Relaxed structures: P2/c ZnWO4(110) on P21/c Mg3P2O8(011)

3 cells of ZnWO4(110) on 2 of Mg3P2O8(011), with [001] along [100]; the film is strained by +4.9% and −1.1% in the plane and −2.1% along its normal. The learned potential PET-MAD placed the film on the substrate, for up to three pairs of terminations. DFT then relaxed up to 6 Å on each side of the interface, with the rest of the substrate held and the rest of the film rigid, and the same atoms of each slab alone.

The strained slab of P2/c ZnWO4(110) alone (120 O, 30 W and 30 Zn atoms), relaxed in r2SCAN+rVV10:
180
Lattice="5.07 0 0 -1.0412 22.1554 0 0 0 32" pbc="T T F"
O 2.096 0.753 6.603
O 1.749 8.139 6.603
O 1.401 15.524 6.602
O 4.29 1.975 7.765
O 3.943 9.36 7.765
O 3.596 16.746 7.765
W 2.784 0.972 8.132
W 2.437 8.357 8.132
W 2.09 15.742 8.132
O 3.208 6.677 8.435
O 2.86 14.062 8.435
O 2.514 21.447 8.435
O 1.819 2.964 8.466
O 1.471 10.35 8.466
O 1.124 17.734 8.466
Zn 2.706 4.684 8.683
Zn 2.358 12.07 8.683
Zn 2.012 19.454 8.683
O 1.15 0.732 9.239
O 4.573 4.294 9.204
O 0.803 8.118 9.239
O 4.226 11.68 9.203
O 0.455 15.503 9.239
O 3.879 19.065 9.204
W 0.166 2.586 9.455
W -0.181 9.972 9.455
W -0.528 17.357 9.455
Zn -0.114 6.416 9.607
Zn -0.461 13.801 9.607
Zn -0.808 21.186 9.607
O 3.71 1.697 10.125
O 3.363 9.082 10.125
O 3.015 16.468 10.124
O 1.718 5.444 10.252
O 1.371 12.829 10.252
O 1.024 20.214 10.252
O 0.864 2.764 11.123
O 0.517 10.149 11.123
O 0.17 17.535 11.123
O 4.02 6.447 11.339
O 3.673 13.833 11.339
O 3.326 21.218 11.339
Zn 2.614 1.848 11.773
Zn 2.266 9.233 11.773
Zn 1.92 16.618 11.773
W 2.439 5.437 11.917
W 2.092 12.822 11.917
W 1.745 20.207 11.917
O 3.281 3.876 12.012
O 2.934 11.261 12.012
O 2.587 18.646 12.012
O 1.75 0.046 12.076
O 1.403 7.432 12.076
O 1.056 14.817 12.076
O 4.418 1.324 12.905
O 0.864 5.145 12.866
O 4.071 8.709 12.905
O 0.517 12.53 12.866
O 3.724 16.094 12.905
O 0.17 19.915 12.866
W -0.166 7.147 13.047
W -0.513 14.532 13.047
W -0.86 21.917 13.047
Zn 0.033 3.328 13.101
Zn -0.315 10.713 13.101
Zn -0.662 18.098 13.101
O 3.315 6.134 13.611
O 2.968 13.519 13.611
O 2.621 20.904 13.611
O 1.837 2.439 13.77
O 1.49 9.824 13.77
O 1.143 17.209 13.77
O 0.551 7.169 14.704
O 0.203 14.554 14.704
O -0.144 21.939 14.704
O 4.14 3.473 14.859
O 3.793 10.859 14.859
O 3.446 18.244 14.859
W 2.555 2.458 15.426
Zn 2.357 6.278 15.373
W 2.208 9.844 15.426
Zn 2.01 13.664 15.373
W 1.861 17.229 15.426
Zn 1.663 21.049 15.373
O 3.388 0.895 15.563
O 1.522 4.466 15.606
O 3.041 8.281 15.563
O 1.175 11.851 15.606
O 2.694 15.666 15.563
O 0.828 19.236 15.606
O 0.98 2.179 16.396
O 4.186 5.743 16.436
O 0.633 9.564 16.396
O 3.839 13.128 16.436
O 0.286 16.949 16.396
O 3.492 20.513 16.436
Zn 0.148 0.361 16.631
W -0.051 4.18 16.578
Zn -0.199 7.746 16.631
W -0.398 11.566 16.578
Zn -0.546 15.132 16.631
W -0.745 18.951 16.578
O 3.431 3.168 17.141
O 3.083 10.553 17.141
O 2.736 17.938 17.141
O 1.605 6.858 17.3
O 1.258 14.243 17.3
O 0.911 21.628 17.3
O 0.666 4.203 18.235
O 0.319 11.588 18.235
O -0.028 18.973 18.235
O 4.255 0.507 18.39
O 3.908 7.892 18.39
O 3.561 15.278 18.39
Zn 2.472 3.312 18.904
Zn 2.125 10.697 18.904
Zn 1.778 18.082 18.904
W 2.324 6.877 18.957
W 1.976 14.263 18.957
W 1.629 21.648 18.957
O 1.637 1.499 19.136
O 3.156 5.314 19.093
O 1.29 8.885 19.136
O 2.809 12.7 19.093
O 0.943 16.27 19.136
O 2.462 20.085 19.093
O 0.753 6.593 19.919
O 0.406 13.978 19.919
O 0.059 21.363 19.919
O 4.295 2.766 19.98
O 3.948 10.152 19.98
O 3.601 17.537 19.98
W 0.063 1.205 20.08
W -0.284 8.59 20.08
W -0.631 15.976 20.08
Zn -0.117 4.789 20.23
Zn -0.464 12.174 20.23
Zn -0.811 19.559 20.23
O 3.547 0.197 20.659
O 3.2 7.582 20.659
O 2.853 14.967 20.659
O 1.638 3.88 20.878
O 1.292 11.265 20.878
O 0.944 18.65 20.878
O 0.784 1.188 21.745
O 0.437 8.573 21.745
O 0.089 15.958 21.745
O 3.863 4.942 21.875
O 3.516 12.327 21.875
O 3.169 19.712 21.875
Zn 2.615 0.22 22.392
Zn 2.268 7.605 22.392
Zn 1.92 14.99 22.392
W 2.334 4.041 22.548
W 1.987 11.426 22.548
W 1.64 18.811 22.548
O 3.001 2.336 22.794
O 1.341 5.911 22.764
O 2.654 9.722 22.794
O 0.994 13.296 22.764
O 2.306 17.107 22.794
O 0.647 20.681 22.764
Zn 4.87 1.953 23.308
Zn 4.523 9.338 23.308
Zn 4.176 16.723 23.308
O 0.689 3.665 23.533
O 0.342 11.051 23.533
O -0.006 18.436 23.533
O 4.001 7.361 23.559
O 3.654 14.747 23.559
O 3.307 22.132 23.559
W 4.783 5.686 23.859
W 4.436 13.071 23.859
W 4.089 20.456 23.859
O 3.281 4.67 24.223
O 2.934 12.056 24.223
O 2.587 19.441 24.223
O 0.389 5.894 25.396
O 0.042 13.279 25.396
O -0.305 20.664 25.396
